Relaxed structures from a DFT study of the (11-23)[1-100] symmetric tilt grain boundary in hcp Ru

They can include metastable forms and reference structures, such as a clean host or a free molecule. Learned potentials proposed many of the starting structures, and made any amorphous part.

One form of the boundary (Ru52), relaxed in r2SCAN:
{"group": "C222_1", "cell": {"a": 4.684, "b": 11.768, "c": 26.038}, "sites": [["Ru", "4a", 0.2053, 0.5, 0.5], ["Ru", "4b", 0, 0.2311, 0.75], ["Ru", "8c", 0.0235, 0.1824, 0.2964], ["Ru", "8c", 0.0356, 0.3901, 0.672], ["Ru", "8c", 0.0356, 0.4483, 0.4067], ["Ru", "8c", 0.0364, 0.2893, 0.4812], ["Ru", "8c", 0.0376, 0.0282, 0.3683], ["Ru", "8c", 0.0383, 0.131, 0.5567], ["Ru", "8c", 0.2022, 0.3936, 0.3148], ["Ru", "8c", 0.2039, 0.0787, 0.4623], ["Ru", "8c", 0.2048, 0.3408, 0.5756], ["Ru", "8c", 0.2056, 0.2367, 0.3881], ["Ru", "8c", 0.2068, 0.1807, 0.6517], ["Ru", "8c", 0.2419, 0.0207, 0.7278]]}

One form of the boundary (Ru52), relaxed in r2SCAN:
{"group": "P2_1/m", "cell": {"a": 4.684, "b": 26.133, "c": 6.333, "beta": 111.7}, "sites": [["Ru", "2e", 0.0448, 0.25, 0.7614], ["Ru", "2e", 0.4334, 0.25, 0.1858], ["Ru", "4f", 0.0123, 0.2062, 0.3445], ["Ru", "4f", 0.0572, 0.5473, 0.447], ["Ru", "4f", 0.0986, 0.5282, 0.8673], ["Ru", "4f", 0.1664, 0.1427, 0.6635], ["Ru", "4f", 0.2075, 0.1597, 0.0744], ["Ru", "4f", 0.2228, 0.6197, 0.7682], ["Ru", "4f", 0.2571, 0.6031, 0.1849], ["Ru", "4f", 0.3182, 0.0649, 0.9717], ["Ru", "4f", 0.3627, 0.0845, 0.3918], ["Ru", "4f", 0.3698, 0.6995, 0.086], ["Ru", "4f", 0.4095, 0.6797, 0.5025], ["Ru", "4f", 0.4777, 0.5096, 0.2896]]}

One form of the boundary (Ru50), relaxed in r2SCAN:
{"group": "P2_1", "cell": {"a": 4.684, "b": 25.126, "c": 6.333, "beta": 111.7}, "sites": [["Ru", "2a", 0.0313, 0.3825, 0.393], ["Ru", "2a", 0.0335, 0.0592, 0.3964], ["Ru", "2a", 0.0735, 0.366, 0.8123], ["Ru", "2a", 0.0756, 0.0758, 0.8148], ["Ru", "2a", 0.0819, 0.6583, 0.4976], ["Ru", "2a", 0.0824, 0.7835, 0.4992], ["Ru", "2a", 0.1157, 0.8095, 0.9238], ["Ru", "2a", 0.1161, 0.6342, 0.9217], ["Ru", "2a", 0.1875, 0.4622, 0.7077], ["Ru", "2a", 0.1904, 0.9795, 0.7099], ["Ru", "2a", 0.2316, 0.4417, 0.1291], ["Ru", "2a", 0.233, 0, 0.1315], ["Ru", "2a", 0.2533, 0.7225, 0.8248], ["Ru", "2a", 0.2697, 0.2701, 0.9176], ["Ru", "2a", 0.2828, 0.1712, 0.9147], ["Ru", "2a", 0.2839, 0.72, 0.2382], ["Ru", "2a", 0.3387, 0.2004, 0.3383], ["Ru", "2a", 0.3467, 0.539, 0.0247], ["Ru", "2a", 0.3532, 0.9026, 0.0328], ["Ru", "2a", 0.3908, 0.5201, 0.4455], ["Ru", "2a", 0.3943, 0.9216, 0.4496], ["Ru", "2a", 0.4444, 0.3439, 0.232], ["Ru", "2a", 0.4524, 0.0985, 0.2364], ["Ru", "2a", 0.491, 0.3211, 0.6522], ["Ru", "2a", 0.4984, 0.1195, 0.6552]]}

The boundary's supercell (Ru156), relaxed in r2SCAN:
156
Lattice="7.0255 -5.8839 0 7.0255 5.8839 0 0 0 26.038" pbc="T T T"
Ru 3.727 -0.004 0.258
Ru 8.411 -0.004 0.258
Ru 13.095 -0.004 0.258
Ru 4.515 -2.484 0.75
Ru 9.199 -2.484 0.75
Ru 6.857 3.4 0.75
Ru 1.39 0.922 1.24
Ru 6.073 0.921 1.24
Ru 10.757 0.921 1.24
Ru 2.166 -1.547 1.734
Ru 6.85 -1.546 1.734
Ru 11.534 -1.547 1.734
Ru 6.069 -4.014 2.224
Ru 3.727 1.87 2.224
Ru 8.411 1.87 2.224
Ru 4.52 -0.614 2.688
Ru 9.203 -0.614 2.688
Ru 6.862 5.27 2.688
Ru 3.725 -3.103 3.171
Ru 8.408 -3.103 3.171
Ru 6.066 2.781 3.171
Ru 2.17 0.326 3.687
Ru 6.853 0.327 3.687
Ru 11.537 0.327 3.687
Ru 6.06 -2.134 4.208
Ru 10.744 -2.134 4.208
Ru 8.402 3.75 4.209
Ru 6.862 -4.595 4.737
Ru 4.521 1.289 4.737
Ru 9.205 1.289 4.737
Ru 3.742 -1.258 5.08
Ru 8.425 -1.257 5.08
Ru 6.083 4.626 5.08
Ru 4.577 -3.744 5.557
Ru 9.26 -3.743 5.557
Ru 6.918 2.14 5.558
Ru 1.208 -0.248 6.193
Ru 5.892 -0.247 6.194
Ru 10.576 -0.247 6.195
Ru 7.026 -2.724 6.769
Ru 4.682 3.16 6.767
Ru 9.369 3.159 6.77
Ru 3.476 -0.24 7.339
Ru 8.161 -0.241 7.338
Ru 12.845 -0.24 7.338
Ru 4.79 -3.736 7.979
Ru 9.473 -3.736 7.979
Ru 7.133 2.148 7.978
Ru 5.626 -1.251 8.456
Ru 10.31 -1.251 8.456
Ru 7.969 4.633 8.456
Ru 7.187 -4.587 8.801
Ru 4.846 1.296 8.8
Ru 9.529 1.296 8.8
Ru 3.308 -2.127 9.328
Ru 7.991 -2.126 9.328
Ru 5.649 3.757 9.327
Ru 2.514 0.334 9.847
Ru 7.198 0.334 9.847
Ru 11.882 0.334 9.847
Ru 5.643 -3.095 10.365
Ru 10.327 -3.095 10.365
Ru 7.985 2.789 10.365
Ru 4.848 -0.606 10.848
Ru 9.531 -0.606 10.848
Ru 7.19 5.278 10.848
Ru 7.982 -4.006 11.312
Ru 5.64 1.878 11.312
Ru 10.324 1.878 11.313
Ru 2.517 -1.538 11.802
Ru 7.201 -1.538 11.802
Ru 11.884 -1.538 11.802
Ru 3.294 0.929 12.296
Ru 7.978 0.93 12.296
Ru 12.661 0.929 12.296
Ru 4.852 -2.476 12.786
Ru 9.536 -2.476 12.786
Ru 7.194 3.408 12.786
Ru 0.956 0.004 13.277
Ru 5.64 0.004 13.277
Ru 10.324 0.004 13.277
Ru 7.194 -3.4 13.769
Ru 4.852 2.484 13.769
Ru 9.536 2.484 13.769
Ru 3.294 -0.921 14.259
Ru 7.978 -0.921 14.259
Ru 12.661 -0.922 14.259
Ru 2.517 1.547 14.753
Ru 7.201 1.546 14.753
Ru 11.884 1.546 14.753
Ru 5.64 -1.87 15.243
Ru 10.324 -1.87 15.243
Ru 7.982 4.014 15.243
Ru 7.189 -5.27 15.707
Ru 4.848 0.614 15.707
Ru 9.531 0.614 15.707
Ru 7.984 -2.781 16.19
Ru 5.643 3.103 16.19
Ru 10.326 3.103 16.19
Ru 2.514 -0.327 16.706
Ru 7.198 -0.327 16.706
Ru 11.881 -0.326 16.706
Ru 5.649 -3.75 17.228
Ru 3.307 2.134 17.227
Ru 7.991 2.134 17.227
Ru 4.846 -1.289 17.756
Ru 9.53 -1.289 17.756
Ru 7.188 4.595 17.756
Ru 7.968 -4.626 18.099
Ru 5.626 1.257 18.099
Ru 10.309 1.258 18.099
Ru 7.133 -2.14 18.577
Ru 4.791 3.743 18.576
Ru 9.474 3.744 18.576
Ru 3.475 0.247 19.214
Ru 8.159 0.247 19.213
Ru 12.843 0.248 19.212
Ru 4.681 -3.159 19.789
Ru 9.369 -3.16 19.786
Ru 7.025 2.724 19.788
Ru 1.206 0.24 20.357
Ru 5.89 0.241 20.357
Ru 10.575 0.24 20.358
Ru 6.918 -2.148 20.997
Ru 4.578 3.736 20.998
Ru 9.261 3.736 20.998
Ru 6.082 -4.633 21.475
Ru 3.741 1.251 21.475
Ru 8.425 1.251 21.475
Ru 4.522 -1.296 21.819
Ru 9.205 -1.296 21.819
Ru 6.863 4.587 21.82
Ru 8.402 -3.757 22.346
Ru 6.06 2.126 22.347
Ru 10.743 2.127 22.347
Ru 2.169 -0.334 22.866
Ru 6.853 -0.334 22.866
Ru 11.537 -0.334 22.866
Ru 6.066 -2.789 23.384
Ru 3.724 3.095 23.384
Ru 8.408 3.095 23.384
Ru 6.861 -5.278 23.867
Ru 4.52 0.606 23.867
Ru 9.203 0.606 23.867
Ru 3.727 -1.878 24.332
Ru 8.411 -1.878 24.331
Ru 6.069 4.006 24.331
Ru 2.166 1.538 24.82
Ru 6.85 1.538 24.821
Ru 11.534 1.538 24.821
Ru 1.39 -0.929 25.315
Ru 6.073 -0.93 25.315
Ru 10.757 -0.929 25.315
Ru 6.857 -3.408 25.805
Ru 4.515 2.476 25.805
Ru 9.199 2.476 25.805

The cleaved cell (Ru52, net moment 0.4 μB), relaxed in r2SCAN with forces of up to 0.11 eV/Å left:
52
Lattice="4.6836 0 0 -2.3418 5.8839 0 0 0 39.038" pbc="T T F"
Ru 0.189 3.141 7.061
Ru 0.94 5.575 7.511
Ru 2.537 2.207 7.919
Ru -1.411 4.672 8.336
Ru 0.2 1.268 8.813
Ru 0.98 3.723 9.36
Ru 2.509 0.324 9.82
Ru 3.301 2.808 10.305
Ru 2.535 5.281 10.805
Ru 0.958 1.87 11.307
Ru 0.175 4.34 11.79
Ru 3.309 0.927 12.264
Ru 2.523 3.409 12.761
Ru 0.962 0.015 13.26
Ru 0.173 2.484 13.75
Ru 0.96 4.957 14.233
Ru 2.526 1.544 14.722
Ru -1.382 4.008 15.218
Ru 0.169 0.611 15.689
Ru 0.964 3.104 16.169
Ru 0.173 5.556 16.683
Ru 3.308 2.13 17.202
Ru 2.508 4.599 17.731
Ru 0.945 1.257 18.08
Ru 0.105 3.74 18.554
Ru 3.472 0.247 19.189
Ru 2.341 2.726 19.763
Ru 1.205 0.25 20.343
Ru -0.11 3.744 20.97
Ru 3.732 1.258 21.453
Ru 2.169 4.599 21.796
Ru 1.368 2.132 22.326
Ru -0.18 5.558 22.845
Ru -0.968 3.105 23.359
Ru -0.174 0.606 23.845
Ru 1.379 4.013 24.31
Ru 2.156 1.549 24.801
Ru -0.963 4.965 25.289
Ru -0.177 2.491 25.778
Ru 3.72 0.008 26.278
Ru 2.164 3.406 26.772
Ru 1.375 0.93 27.249
Ru -0.185 4.348 27.737
Ru 3.732 1.877 28.233
Ru 2.155 5.284 28.733
Ru 1.366 2.807 29.217
Ru 2.177 0.324 29.677
Ru -0.945 3.747 30.229
Ru -0.214 1.267 30.7
Ru 1.389 4.688 31.119
Ru 2.135 2.171 31.529
Ru -0.957 5.619 31.977

The cleaved cell (Ru52, net moment 0.4 μB), relaxed in r2SCAN with forces of up to 0.11 eV/Å left:
52
Lattice="4.6836 0 0 -2.3418 5.8839 0 0 0 39.038" pbc="T T F"
Ru 0.224 1.302 7.065
Ru 0.975 3.728 7.506
Ru 2.571 0.36 7.92
Ru 3.304 2.821 8.335
Ru -2.108 5.304 8.813
Ru 1.019 1.882 9.365
Ru 0.2 4.364 9.815
Ru 3.337 0.953 10.298
Ru 2.572 3.432 10.799
Ru 0.996 0.025 11.302
Ru 0.208 2.492 11.79
Ru 1.001 4.97 12.265
Ru 2.562 1.567 12.767
Ru -1.343 4.041 13.265
Ru 0.205 0.636 13.733
Ru 1.001 3.122 14.209
Ru 0.214 5.568 14.717
Ru 3.349 2.138 15.239
Ru 2.55 4.611 15.772
Ru 0.984 1.275 16.117
Ru 0.147 3.758 16.595
Ru 3.517 0.261 17.221
Ru 2.381 2.732 17.804
Ru 1.252 0.245 18.374
Ru -0.068 3.741 19.014
Ru 3.777 1.257 19.489
Ru 2.218 4.595 19.833
Ru 1.415 2.132 20.364
Ru -0.139 5.559 20.881
Ru -0.92 3.106 21.401
Ru -0.126 0.612 21.881
Ru 1.423 4.012 22.343
Ru 2.201 1.547 22.839
Ru -0.913 4.956 23.334
Ru -0.13 2.472 23.827
Ru 3.765 0.002 24.316
Ru 2.207 3.407 24.8
Ru 1.424 0.936 25.289
Ru -0.134 4.354 25.779
Ru 3.768 1.871 26.272
Ru 2.212 5.271 26.766
Ru 1.424 2.796 27.241
Ru 2.203 0.324 27.731
Ru -0.904 3.735 28.235
Ru -0.137 1.261 28.731
Ru 1.412 4.66 29.215
Ru 2.227 2.179 29.672
Ru -0.899 5.606 30.22
Ru -0.166 3.124 30.7
Ru 3.782 0.662 31.115
Ru 2.184 4.03 31.525
Ru 1.436 1.596 31.973
